Relaxed structures from a DFT study of these cases:
- tetrakis(dimethylamido)hafnium adsorbed on a full inhibitor layer of hexafluoroacetylacetone (enol) (bound by Hhfac → C5HO2F6* + ½ H2; 2.7 per nm²) on bare Cu(111)
- the reaction Hf(NMe2)4 → C8H23HfN4* + H* (by C-H scission; Hf(NMe2)4 = tetrakis(dimethylamido)hafnium) at a full inhibitor layer of hexafluoroacetylacetone (enol) (bound by Hhfac → C5HO2F6* + ½ H2; 2.7 per nm²) on bare Cu(111)
- the reaction [C5HF6O2]* + Hf(NMe2)4 → NMe2* + [C5HF6O2]Hf(NMe2)3* (Hf(NMe2)4 = tetrakis(dimethylamido)hafnium) at a full inhibitor layer of hexafluoroacetylacetone (enol) (bound by Hhfac → C5HO2F6* + ½ H2; 2.7 per nm²) on bare Cu(111)
- the reaction Hf(NMe2)4 → Hf(NMe2)3* + NMe2* (Hf(NMe2)4 = tetrakis(dimethylamido)hafnium) at a full inhibitor layer of hexafluoroacetylacetone (enol) (bound by Hhfac → C5HO2F6* + ½ H2; 2.7 per nm²) on bare Cu(111)
- tetrakis(dimethylamido)hafnium adsorbed on a full inhibitor layer of hexafluoroacetylacetone (enol) (bound by Hhfac → C5HO2F6* + ½ H2; 2.7 per nm²), less one molecule per cell, on bare Cu(111)
- the reaction Hf(NMe2)4 → C8H23HfN4* + H* (by C-H scission; Hf(NMe2)4 = tetrakis(dimethylamido)hafnium) at a full inhibitor layer of hexafluoroacetylacetone (enol) (bound by Hhfac → C5HO2F6* + ½ H2; 2.7 per nm²), less one molecule per cell, on bare Cu(111)
- the reaction Hf(NMe2)4 → Hf(NMe2)3* + NMe2* (Hf(NMe2)4 = tetrakis(dimethylamido)hafnium) at a full inhibitor layer of hexafluoroacetylacetone (enol) (bound by Hhfac → C5HO2F6* + ½ H2; 2.7 per nm²), less one molecule per cell, on bare Cu(111)
- the reaction [C5HF6O2]* + Hf(NMe2)4 → NMe2* + [C5HF6O2]Hf(NMe2)3* (Hf(NMe2)4 = tetrakis(dimethylamido)hafnium) at a full inhibitor layer of hexafluoroacetylacetone (enol) (bound by Hhfac → C5HO2F6* + ½ H2; 2.7 per nm²), less one molecule per cell, on bare Cu(111)

They can include metastable forms and reference structures, such as a clean host or a free molecule. Learned potentials proposed many of the starting structures, and made any amorphous part.

A slab (C28Cu108F24H28HfN4O8), relaxed in r2SCAN+rVV10 with the first 54 atoms held:
201
Lattice="13.0813 0 0 -6.5407 11.3288 0 0 0 30" pbc="T T F"
Cu 2.907 0 6
Cu 7.267 0 6
Cu 11.628 0 6
Cu 0.727 1.259 6
Cu 5.087 1.259 6
Cu 9.448 1.259 6
Cu -1.454 2.518 6
Cu 2.907 2.518 6
Cu 7.267 2.518 6
Cu 0.727 3.776 6
Cu 5.087 3.776 6
Cu 9.448 3.776 6
Cu -1.454 5.035 6
Cu 2.907 5.035 6
Cu 7.267 5.035 6
Cu -3.634 6.294 6
Cu 0.727 6.294 6
Cu 5.087 6.294 6
Cu -1.454 7.553 6
Cu 2.907 7.553 6
Cu 7.267 7.553 6
Cu -3.634 8.811 6
Cu 0.727 8.811 6
Cu 5.087 8.811 6
Cu -5.814 10.07 6
Cu -1.453 10.07 6
Cu 2.907 10.07 6
Cu 1.454 0 8.056
Cu 5.814 0 8.056
Cu 10.174 0 8.056
Cu -0.727 1.259 8.056
Cu 3.634 1.259 8.056
Cu 7.994 1.259 8.056
Cu 1.454 2.518 8.056
Cu 5.814 2.518 8.056
Cu 10.174 2.518 8.056
Cu -0.727 3.776 8.056
Cu 3.634 3.776 8.056
Cu 7.994 3.776 8.056
Cu -2.907 5.035 8.056
Cu 1.454 5.035 8.056
Cu 5.814 5.035 8.056
Cu -0.727 6.294 8.056
Cu 3.634 6.294 8.056
Cu 7.994 6.294 8.056
Cu -2.907 7.553 8.056
Cu 1.454 7.553 8.056
Cu 5.814 7.553 8.056
Cu -5.087 8.811 8.056
Cu -0.727 8.811 8.056
Cu 3.634 8.811 8.056
Cu -2.907 10.07 8.056
Cu 1.454 10.07 8.056
Cu 5.814 10.07 8.056
Cu 2.184 1.241 10.094
Cu 10.888 1.235 10.089
Cu 6.515 1.261 10.121
Cu 0.005 2.497 10.088
Cu 4.357 2.484 10.123
Cu 8.715 2.52 10.13
Cu 2.177 3.756 10.087
Cu 6.531 3.764 10.098
Cu 10.879 3.767 10.098
Cu -0.013 5.019 10.069
Cu 4.351 5.02 10.08
Cu 8.708 5.005 10.115
Cu -2.196 6.275 10.07
Cu 2.179 6.295 10.101
Cu 6.531 6.271 10.101
Cu 8.708 7.541 10.069
Cu 0.001 7.554 10.1
Cu 4.333 7.557 10.138
Cu -2.181 8.808 10.091
Cu 2.161 8.8 10.146
Cu 6.519 8.793 10.09
Cu -0.01 10.046 10.12
Cu 4.361 10.048 10.109
Cu -4.365 10.063 10.093
Cu 2.176 11.314 10.08
Cu 6.533 11.319 10.114
Cu -2.173 11.315 10.158
Cu 7.268 0.014 12.072
Cu 11.679 0.009 12.129
Cu 0.703 1.264 12.137
Cu 9.432 1.275 12.108
Cu -1.442 2.51 12.073
Cu 2.897 2.547 12.12
Cu 7.262 2.497 12.145
Cu 0.706 3.789 12.092
Cu 5.047 3.783 12.105
Cu -1.444 5.036 12.11
Cu 2.887 5.019 12.117
Cu 7.252 5.049 12.144
Cu 0.698 6.249 12.087
Cu -3.637 6.301 12.091
Cu 5.059 6.266 12.102
Cu -1.483 7.491 12.075
Cu 7.287 7.514 12.1
Cu -3.653 8.772 12.1
Cu 7.283 10.033 12.095
Cu 2.878 10.057 12.102
Cu -3.645 11.261 12.142
Cu 5.07 1.26 12.248
Cu 9.466 3.785 12.209
Cu 2.888 7.501 12.229
Cu 0.71 8.778 12.208
Cu 5.085 8.762 12.17
Cu -1.491 10.024 12.18
O 2.088 1.265 13.736
O 3.84 10.982 13.711
O 7.034 3.976 13.909
O -0.556 9.463 13.946
O 5.916 9.021 14.029
O 9.988 3.94 14.145
O 1.982 8.138 14.093
O 5.008 1.125 14.268
F 0.484 3.304 14.865
F 5.475 6.143 14.928
C 2.132 1.639 14.963
C 7.204 4.553 15.03
C -0.743 8.802 15.006
C 3.785 10.805 14.98
F 2.588 5.606 15.062
F -2.825 7.707 15.146
C 1.434 7.669 15.132
F 9.209 1.523 15.233
C 9.655 4.441 15.242
C 5.702 9.313 15.228
F -2.864 9.873 15.182
F 1.469 11.044 15.161
F -0.19 1.283 15.272
C 4.544 1.361 15.398
C 0.804 2.159 15.502
C 9.169 0.235 15.609
F 4.937 4.149 15.584
C 5.904 5.078 15.645
F -1.232 5.276 15.557
C 0.177 7.978 15.647
C -2.166 8.805 15.583
C 8.384 4.786 15.714
F 7.55 7.89 15.712
C 3.226 1.657 15.791
C 4.64 10.062 15.761
C 2.259 6.616 15.887
F 6.721 1.887 16.183
C -2.238 4.66 16.192
C 6.774 8.843 16.225
F 3.402 7.158 16.346
C 5.577 1.297 16.54
F -1.783 3.467 16.623
H -0.135 7.487 16.556
F -5.51 9.881 16.556
H 8.319 5.262 16.68
F 5.844 0.009 16.833
H 3.067 1.943 16.818
F 0.833 2.419 16.811
H 4.518 10.101 16.835
F 9.157 0.195 16.944
F 6.021 5.464 16.917
F 1.618 6.085 16.936
F -2.18 8.772 16.919
F -2.54 5.389 17.277
F 6.229 8.374 17.359
F 5.157 1.883 17.672
H 1.901 8.959 17.766
H 12.788 0.471 17.99
H 7.78 2.845 18.237
H 9.526 2.592 18.355
H 0.88 10.172 18.547
C 1.565 9.346 18.741
C 8.62 2.767 18.941
H 5.785 10.35 18.893
C 12.618 0.068 18.997
H -0.869 2.731 19.05
H 4.021 8.231 18.995
H 1.003 8.535 19.231
H 8.72 3.746 19.436
H 0.504 0.088 19.523
N 2.678 9.785 19.546
N 11.605 0.809 19.711
N 8.413 1.7 19.899
C 3.573 8.694 19.887
H 6.314 1.929 20.033
C -1.076 2.178 19.976
Hf 9.766 0.242 20.344
H 3.055 7.901 20.447
H 11.213 2.721 20.505
H 4.396 9.049 20.521
H -0.171 2.223 20.602
C 7.206 1.9 20.674
H 7.234 2.845 21.238
H 7.072 1.091 21.398
H 1.679 9.909 22.368
N 3.237 11.316 22.378
H 11.354 1.325 22.75
C 2.334 10.427 23.075
C 10.676 0.66 23.29
H 2.878 9.66 23.647
H 1.697 10.97 23.791
H 4.753 11.273 23.855
H 10.128 1.265 24.028

A slab (C28Cu108F24H28HfN4O8), relaxed in r2SCAN+rVV10 with the first 54 atoms held:
201
Lattice="13.0813 0 0 -6.5407 11.3288 0 0 0 30" pbc="T T F"
Cu 2.907 0 6
Cu 7.267 0 6
Cu 11.628 0 6
Cu 0.727 1.259 6
Cu 5.087 1.259 6
Cu 9.448 1.259 6
Cu -1.454 2.518 6
Cu 2.907 2.518 6
Cu 7.267 2.518 6
Cu 0.727 3.776 6
Cu 5.087 3.776 6
Cu 9.448 3.776 6
Cu -1.454 5.035 6
Cu 2.907 5.035 6
Cu 7.267 5.035 6
Cu -3.634 6.294 6
Cu 0.727 6.294 6
Cu 5.087 6.294 6
Cu -1.454 7.553 6
Cu 2.907 7.553 6
Cu 7.267 7.553 6
Cu -3.634 8.811 6
Cu 0.727 8.811 6
Cu 5.087 8.811 6
Cu -5.814 10.07 6
Cu -1.453 10.07 6
Cu 2.907 10.07 6
Cu 1.454 0 8.056
Cu 5.814 0 8.056
Cu 10.174 0 8.056
Cu -0.727 1.259 8.056
Cu 3.634 1.259 8.056
Cu 7.994 1.259 8.056
Cu 1.454 2.518 8.056
Cu 5.814 2.518 8.056
Cu 10.174 2.518 8.056
Cu -0.727 3.776 8.056
Cu 3.634 3.776 8.056
Cu 7.994 3.776 8.056
Cu -2.907 5.035 8.056
Cu 1.454 5.035 8.056
Cu 5.814 5.035 8.056
Cu -0.727 6.294 8.056
Cu 3.634 6.294 8.056
Cu 7.994 6.294 8.056
Cu -2.907 7.553 8.056
Cu 1.454 7.553 8.056
Cu 5.814 7.553 8.056
Cu -5.087 8.811 8.056
Cu -0.727 8.811 8.056
Cu 3.634 8.811 8.056
Cu -2.907 10.07 8.056
Cu 1.454 10.07 8.056
Cu 5.814 10.07 8.056
Cu 2.183 1.24 10.096
Cu 10.891 1.236 10.088
Cu 6.515 1.261 10.119
Cu 0.005 2.495 10.088
Cu 4.356 2.483 10.123
Cu 8.714 2.521 10.124
Cu 2.177 3.755 10.089
Cu 6.529 3.765 10.097
Cu 10.879 3.767 10.099
Cu -0.012 5.019 10.068
Cu 4.35 5.02 10.078
Cu 8.708 5.004 10.118
Cu -2.195 6.275 10.069
Cu 2.178 6.295 10.102
Cu 6.531 6.269 10.1
Cu 8.71 7.54 10.068
Cu 0.001 7.553 10.098
Cu 4.33 7.555 10.134
Cu -2.181 8.809 10.091
Cu 2.161 8.798 10.149
Cu 6.524 8.794 10.091
Cu -0.01 10.049 10.114
Cu -4.373 10.061 10.104
Cu 4.361 10.051 10.104
Cu 2.177 11.313 10.077
Cu 6.534 11.313 10.125
Cu -2.175 11.315 10.157
Cu 7.271 0.016 12.067
Cu 11.668 0.017 12.133
Cu 0.705 1.262 12.139
Cu 9.43 1.277 12.097
Cu -1.439 2.513 12.075
Cu 2.897 2.546 12.124
Cu 7.263 2.499 12.14
Cu 0.707 3.789 12.092
Cu 5.046 3.783 12.102
Cu -1.445 5.035 12.109
Cu 2.886 5.019 12.116
Cu 7.253 5.039 12.146
Cu -3.634 6.294 12.094
Cu 0.698 6.251 12.087
Cu 5.059 6.266 12.1
Cu -1.483 7.491 12.073
Cu 7.289 7.503 12.093
Cu -3.648 8.766 12.102
Cu 5.075 8.753 12.145
Cu 7.282 10.027 12.132
Cu 2.883 10.059 12.101
Cu -3.644 11.256 12.145
Cu 5.073 1.258 12.246
Cu 9.467 3.78 12.215
Cu 2.881 7.503 12.243
Cu 0.712 8.779 12.196
Cu -1.488 10.027 12.177
O 2.112 1.267 13.736
O 3.836 10.987 13.728
O 7.013 3.999 13.922
O 6.035 9.171 13.929
O -0.453 9.424 13.911
O 2.101 8.104 14.145
O 9.956 3.829 14.168
O 5.041 1.161 14.263
F 0.493 3.294 14.866
F 5.47 6.184 14.867
C 2.16 1.649 14.962
C 7.208 4.603 15.024
C -0.641 8.797 14.995
C 3.799 10.74 14.984
F 1.49 11.149 15.024
F 2.591 5.525 15.052
F -2.761 7.781 15.121
C 9.654 4.416 15.232
C 1.514 7.626 15.154
C 5.811 9.374 15.154
F -2.715 9.946 15.158
F -0.159 1.266 15.275
C 4.577 1.402 15.392
C 0.826 2.151 15.505
F -1.232 5.267 15.453
F 9.352 1.433 15.63
C 5.924 5.166 15.639
F 7.597 7.872 15.598
C -2.064 8.853 15.566
C 9.173 0.103 15.674
F 4.961 4.233 15.666
C 8.399 4.829 15.691
C 0.257 7.969 15.655
C 4.712 10.018 15.727
C 3.257 1.688 15.786
C 2.283 6.523 15.9
C -2.221 4.686 16.147
C 6.924 8.911 16.099
F 6.745 1.969 16.175
F -5.271 9.915 16.277
F 3.432 7.008 16.399
C 5.616 1.348 16.529
F -1.752 3.525 16.64
H 8.355 5.353 16.633
H -0.078 7.488 16.561
F 5.918 0.061 16.8
H 3.097 1.976 16.813
F 0.854 2.412 16.812
H 4.6 10 16.803
F 6.073 5.635 16.879
F 1.599 5.986 16.918
F -2.091 8.818 16.902
F 2.481 11.075 16.952
F -2.501 5.482 17.191
F 6.456 8.564 17.306
F 5.189 1.903 17.673
H 8.645 2.724 17.993
H 1.922 8.726 18.014
H -6.508 11.318 17.995
H 11.933 1.276 18.284
H 7.75 1.334 18.617
C 12.622 0.586 18.776
H 3.523 8.547 18.753
C 8.314 2.22 18.914
C 2.462 8.681 18.972
H 0.248 10.218 19.141
H 0.329 1.183 19.261
H 10.58 3.579 19.336
H 7.622 2.905 19.429
H 2.109 7.783 19.499
N 9.431 1.851 19.75
H 6.725 9.441 19.68
N 2.254 9.878 19.747
N 5.378 11.079 19.725
C 0.855 10.11 20.052
C 10.182 3.01 20.189
Hf 10.021 0.013 20.402
C 6.266 10.142 20.389
H 0.421 9.295 20.65
H 0.73 11.037 20.63
H 11.038 2.713 20.804
H 9.567 3.697 20.789
H -5.998 10.663 20.912
H 5.721 9.554 21.133
H 11.816 1.18 22.478
N 3.585 11.259 22.45
H 1.977 9.956 22.789
C 11.136 0.673 23.17
C 2.725 10.523 23.347
H 11.75 0.013 23.802
H 10.699 1.438 23.83
H 3.295 9.807 23.96
H 2.194 11.189 24.045

A slab (C28Cu108F24H28HfN4O8), relaxed in r2SCAN+rVV10 with the first 54 atoms held:
201
Lattice="13.0813 0 0 -6.5407 11.3288 0 0 0 30" pbc="T T F"
Cu 2.907 0 6
Cu 7.267 0 6
Cu 11.628 0 6
Cu 0.727 1.259 6
Cu 5.087 1.259 6
Cu 9.448 1.259 6
Cu -1.454 2.518 6
Cu 2.907 2.518 6
Cu 7.267 2.518 6
Cu 0.727 3.776 6
Cu 5.087 3.776 6
Cu 9.448 3.776 6
Cu -1.454 5.035 6
Cu 2.907 5.035 6
Cu 7.267 5.035 6
Cu -3.634 6.294 6
Cu 0.727 6.294 6
Cu 5.087 6.294 6
Cu -1.454 7.553 6
Cu 2.907 7.553 6
Cu 7.267 7.553 6
Cu -3.634 8.811 6
Cu 0.727 8.811 6
Cu 5.087 8.811 6
Cu -5.814 10.07 6
Cu -1.453 10.07 6
Cu 2.907 10.07 6
Cu 1.454 0 8.056
Cu 5.814 0 8.056
Cu 10.174 0 8.056
Cu -0.727 1.259 8.056
Cu 3.634 1.259 8.056
Cu 7.994 1.259 8.056
Cu 1.454 2.518 8.056
Cu 5.814 2.518 8.056
Cu 10.174 2.518 8.056
Cu -0.727 3.776 8.056
Cu 3.634 3.776 8.056
Cu 7.994 3.776 8.056
Cu -2.907 5.035 8.056
Cu 1.454 5.035 8.056
Cu 5.814 5.035 8.056
Cu -0.727 6.294 8.056
Cu 3.634 6.294 8.056
Cu 7.994 6.294 8.056
Cu -2.907 7.553 8.056
Cu 1.454 7.553 8.056
Cu 5.814 7.553 8.056
Cu -5.087 8.811 8.056
Cu -0.727 8.811 8.056
Cu 3.634 8.811 8.056
Cu -2.907 10.07 8.056
Cu 1.454 10.07 8.056
Cu 5.814 10.07 8.056
Cu 10.89 3.761 10.036
Cu 2.177 1.25 10.087
Cu 10.901 1.248 10.104
Cu 6.534 1.26 10.119
Cu -0.022 2.511 10.082
Cu 4.357 2.5 10.09
Cu 8.697 2.515 10.107
Cu 2.182 3.753 10.08
Cu 6.539 3.751 10.139
Cu -0.016 5.028 10.098
Cu 4.371 5.027 10.118
Cu 8.714 5.023 10.098
Cu -2.19 6.28 10.113
Cu 2.16 6.286 10.079
Cu 6.525 6.278 10.125
Cu -0.008 7.546 10.09
Cu 4.367 7.516 10.102
Cu 8.707 7.534 10.087
Cu -2.178 8.813 10.119
Cu 2.173 8.809 10.105
Cu 6.545 8.809 10.12
Cu -4.392 10.062 10.103
Cu -0.029 10.051 10.127
Cu 4.352 10.061 10.091
Cu -2.176 11.303 10.129
Cu 2.171 11.306 10.083
Cu 6.529 11.3 10.122
Cu 11.635 0.015 12.14
Cu 5.105 1.208 12.125
Cu 9.418 1.24 12.061
Cu 0.708 1.269 12.095
Cu 2.862 2.5 12.115
Cu 9.477 3.74 12.115
Cu 0.728 3.751 12.098
Cu 5.082 3.785 12.118
Cu -1.463 4.984 12.126
Cu 2.876 5.028 12.067
Cu 7.262 4.967 12.121
Cu 0.726 6.249 12.115
Cu -3.616 6.296 12.113
Cu -1.494 7.543 12.114
Cu 2.908 7.534 12.079
Cu 7.244 7.573 12.12
Cu -3.646 8.82 12.089
Cu 0.744 8.825 12.124
Cu 5.076 8.768 12.076
Cu 2.894 10.054 12.145
Cu -3.661 11.312 12.089
Cu 0.729 11.31 12.116
Cu 11.627 2.516 12.154
Cu 7.282 2.48 12.279
Cu 5.067 6.276 12.285
Cu -1.467 10.057 12.304
Cu 7.253 10.057 12.259
H 10.888 3.784 13.115
O 4.302 2.505 13.718
O 8.016 6.168 13.719
O -0.05 7.424 13.734
O 4.148 10.516 13.92
O 7.086 10.236 14.313
H 10.988 1.608 14.434
O 5.066 5.916 14.405
O 7.261 2.586 14.528
O -1.431 9.977 14.515
F 1.737 5.77 14.774
F -2.865 7.035 14.845
F 2.303 1.063 15.041
C 4.236 2.409 14.988
C 8.041 6.14 14.997
C 0.025 7.373 15.008
H 9.557 2.572 15.118
F 2.012 3.202 15.06
F 2.67 8.188 15.102
C 4.206 9.95 15.053
F 1.845 10.195 15.123
C 10.552 2.169 15.263
H -0.298 1.273 15.416
C 6.649 9.851 15.414
C 2.813 2.217 15.503
F -0.171 5.079 15.529
C 5.623 5.861 15.515
C 0.704 6.117 15.539
C 6.643 2.447 15.603
F 10.041 5.023 15.619
C 9.444 6.241 15.594
C 2.858 9.444 15.566
C -1.151 9.466 15.608
C 5.32 9.664 15.827
C 5.273 2.412 15.896
C 6.983 5.989 15.863
C -0.461 8.275 15.919
F -4.215 9.207 15.922
C -0.522 1.775 16.36
N 11.202 2.33 16.35
F 3.609 4.963 16.446
H 0.183 2.591 16.505
C -5.358 9.594 16.489
F -2.447 11.192 16.648
F 8.254 1.09 16.708
C 4.686 5.687 16.737
F 2.718 2.2 16.844
C 7.54 2.208 16.838
F 1.144 6.252 16.8
F -3.617 6.704 16.848
H 5.152 9.231 16.802
H 4.997 2.305 16.931
H 7.221 5.966 16.915
F 2.775 9.389 16.904
C -1.552 10.244 16.884
F 8.478 3.236 16.961
H -0.307 8.055 16.965
H -0.402 1.078 17.189
F 4.262 6.891 17.177
F -5.115 10.721 17.192
F 7.364 8.658 17.389
F -0.456 10.839 17.42
F 5.3 5.089 17.784
F -2.053 9.436 17.841
F 6.907 2.169 18.007
H -0.39 4.75 17.974
H 1.028 3.709 18.117
H 10.755 0.28 18.266
Hf 10.524 3.094 18.459
C 0.161 4.101 18.665
H 2.648 11.004 18.795
H 7.742 4.323 18.936
H 8.1 6.058 18.882
C 10.051 0.274 19.108
N -0.693 3.043 19.169
N 9.785 4.821 19.219
H -2.721 6.856 19.271
C 8.367 5.106 19.362
H 0.836 1.624 19.472
N 9.647 1.623 19.47
H 0.543 4.74 19.473
H -1.462 5.712 19.769
C -2.531 5.912 19.801
H 4.001 11.089 19.946
C 0.02 2.118 20.02
H 7.78 1.065 20.275
H -0.655 1.352 20.399
H 8.098 5.201 20.425
C 8.68 1.633 20.546
H 8.384 2.655 20.784
H 0.469 2.634 20.879
H -2.81 6.064 20.852
H 9.099 1.179 21.454

A slab (C28Cu108F24H28HfN4O8), relaxed in r2SCAN+rVV10 with the first 54 atoms held:
201
Lattice="13.0813 0 0 -6.5407 11.3288 0 0 0 30" pbc="T T F"
Cu 2.907 0 6
Cu 7.267 0 6
Cu 11.628 0 6
Cu 0.727 1.259 6
Cu 5.087 1.259 6
Cu 9.448 1.259 6
Cu -1.454 2.518 6
Cu 2.907 2.518 6
Cu 7.267 2.518 6
Cu 0.727 3.776 6
Cu 5.087 3.776 6
Cu 9.448 3.776 6
Cu -1.454 5.035 6
Cu 2.907 5.035 6
Cu 7.267 5.035 6
Cu -3.634 6.294 6
Cu 0.727 6.294 6
Cu 5.087 6.294 6
Cu -1.454 7.553 6
Cu 2.907 7.553 6
Cu 7.267 7.553 6
Cu -3.634 8.811 6
Cu 0.727 8.811 6
Cu 5.087 8.811 6
Cu -5.814 10.07 6
Cu -1.453 10.07 6
Cu 2.907 10.07 6
Cu 1.454 0 8.056
Cu 5.814 0 8.056
Cu 10.174 0 8.056
Cu -0.727 1.259 8.056
Cu 3.634 1.259 8.056
Cu 7.994 1.259 8.056
Cu 1.454 2.518 8.056
Cu 5.814 2.518 8.056
Cu 10.174 2.518 8.056
Cu -0.727 3.776 8.056
Cu 3.634 3.776 8.056
Cu 7.994 3.776 8.056
Cu -2.907 5.035 8.056
Cu 1.454 5.035 8.056
Cu 5.814 5.035 8.056
Cu -0.727 6.294 8.056
Cu 3.634 6.294 8.056
Cu 7.994 6.294 8.056
Cu -2.907 7.553 8.056
Cu 1.454 7.553 8.056
Cu 5.814 7.553 8.056
Cu -5.087 8.811 8.056
Cu -0.727 8.811 8.056
Cu 3.634 8.811 8.056
Cu -2.907 10.07 8.056
Cu 1.454 10.07 8.056
Cu 5.814 10.07 8.056
Cu 10.89 3.756 10.04
Cu 2.184 1.263 10.119
Cu 6.525 1.253 10.096
Cu 10.895 1.251 10.099
Cu -0.02 2.51 10.089
Cu 4.34 2.503 10.132
Cu 8.702 2.512 10.107
Cu 2.185 3.746 10.114
Cu 6.521 3.754 10.094
Cu -0.013 5.025 10.1
Cu 4.363 5.017 10.103
Cu 8.722 5.013 10.079
Cu -2.179 6.281 10.09
Cu 2.16 6.273 10.087
Cu 6.537 6.301 10.108
Cu -0.006 7.538 10.094
Cu 4.364 7.548 10.09
Cu 8.693 7.544 10.103
Cu -2.178 8.807 10.119
Cu 2.176 8.803 10.101
Cu -4.388 10.065 10.107
Cu -0.027 10.052 10.115
Cu 4.36 10.06 10.095
Cu -2.176 11.3 10.124
Cu 2.178 11.305 10.09
Cu 6.536 11.305 10.111
Cu 6.543 8.803 10.163
Cu 11.616 0.044 12.115
Cu 5.073 1.209 12.116
Cu 9.426 1.245 12.107
Cu 0.706 1.277 12.101
Cu 0.724 3.755 12.101
Cu 5.063 3.811 12.138
Cu 9.452 3.756 12.15
Cu -1.481 4.982 12.107
Cu 2.896 5.028 12.119
Cu 7.284 5.014 12.06
Cu 0.737 6.239 12.138
Cu 5.065 6.271 12.131
Cu 9.439 6.274 12.075
Cu -1.506 7.524 12.116
Cu 2.896 7.504 12.08
Cu -3.642 8.808 12.095
Cu 0.738 8.812 12.101
Cu 5.071 8.763 12.12
Cu 2.863 10.066 12.141
Cu -3.643 11.321 12.106
Cu 0.732 11.319 12.099
Cu 7.3 2.499 12.155
Cu 11.612 2.512 12.165
Cu 7.287 7.522 12.233
Cu -5.812 10.078 12.219
Cu 2.893 2.508 12.271
Cu -1.464 10.048 12.264
H 10.885 3.771 13.105
O 4.253 9.878 13.741
O 5.858 2.73 13.778
O -0.14 7.282 13.756
O 6.908 7.3 14.176
O 7.037 10.443 14.22
O 2.904 2.623 14.345
O -1.156 9.983 14.335
F -3.514 6.433 14.749
H 11.021 2.087 14.994
C 5.817 3.048 15.018
F 7.927 4.122 15.038
F -0.284 4.86 15.033
C -0.219 7.222 15.029
F 2.271 8.495 14.951
F -3.827 8.558 15.005
C 4.269 9.749 15.012
H 10.494 4.206 15.174
C 7.37 7.148 15.338
C 3.382 2.951 15.44
F 1.631 5.802 15.374
C 6.625 10.319 15.385
F 7.876 2.015 15.544
C -4.195 7.356 15.472
C -1.039 9.504 15.473
F 2.121 10.578 15.51
C 0.326 5.921 15.612
O 4.446 6.751 15.589
C 2.898 9.467 15.613
C 7.194 3.171 15.655
C 4.713 3.239 15.811
C 5.35 9.938 15.843
C -0.668 8.205 15.879
F -4.338 11.184 15.995
C 10.959 1.845 16.059
H 10.187 1.09 16.209
F 4.938 0.357 16.256
F 1.15 2.768 16.286
C 10.433 4.131 16.257
H 11.911 1.447 16.407
C 5.246 6.724 16.514
C 6.661 6.847 16.486
C -5.451 10.676 16.499
C 2.42 2.965 16.65
F -3.732 7.255 16.734
C -1.289 10.461 16.659
H 4.882 3.505 16.845
H -2.884 5.021 16.835
N 10.63 3.026 16.857
F 0.124 5.808 16.94
H -0.646 8.005 16.941
F 2.939 9.139 16.913
H 5.209 9.821 16.909
F 7.165 3.488 16.963
F 2.479 4.12 17.334
F -5.133 9.61 17.26
F 0.553 0.259 17.354
H 7.194 6.8 17.423
F -0.181 10.56 17.435
F 2.761 1.995 17.528
F -2.271 10.007 17.46
H 8.511 0.044 17.971
F 3.359 6.551 17.995
C 4.684 6.584 17.959
H 10.171 0.258 18.537
F 5.145 5.455 18.56
F 5.086 7.619 18.741
C 9.113 0.328 18.838
H 8.234 4.605 18.818
H 6.731 1.559 18.851
H 8.92 6.227 18.927
H 0.914 2.348 19.031
H -0.135 3.761 19.01
Hf 10.385 2.84 19.061
N 8.787 1.675 19.295
C 8.825 5.273 19.458
C 0.126 2.862 19.589
H 2.422 10.908 19.626
C 7.399 1.806 19.684
N 10.135 4.704 19.75
N -1.034 1.997 19.771
H 0.045 0.187 19.856
H 7.185 2.827 20.004
H -1.938 6.545 19.954
C 12.383 0.753 20.43
H 8.244 5.45 20.372
H 7.159 1.13 20.514
H 0.543 3.197 20.548
C -2.117 5.615 20.51
H 11.495 0.132 20.552
H -1.151 5.162 20.736
H -0.278 0.939 21.427
H -2.595 5.886 21.46
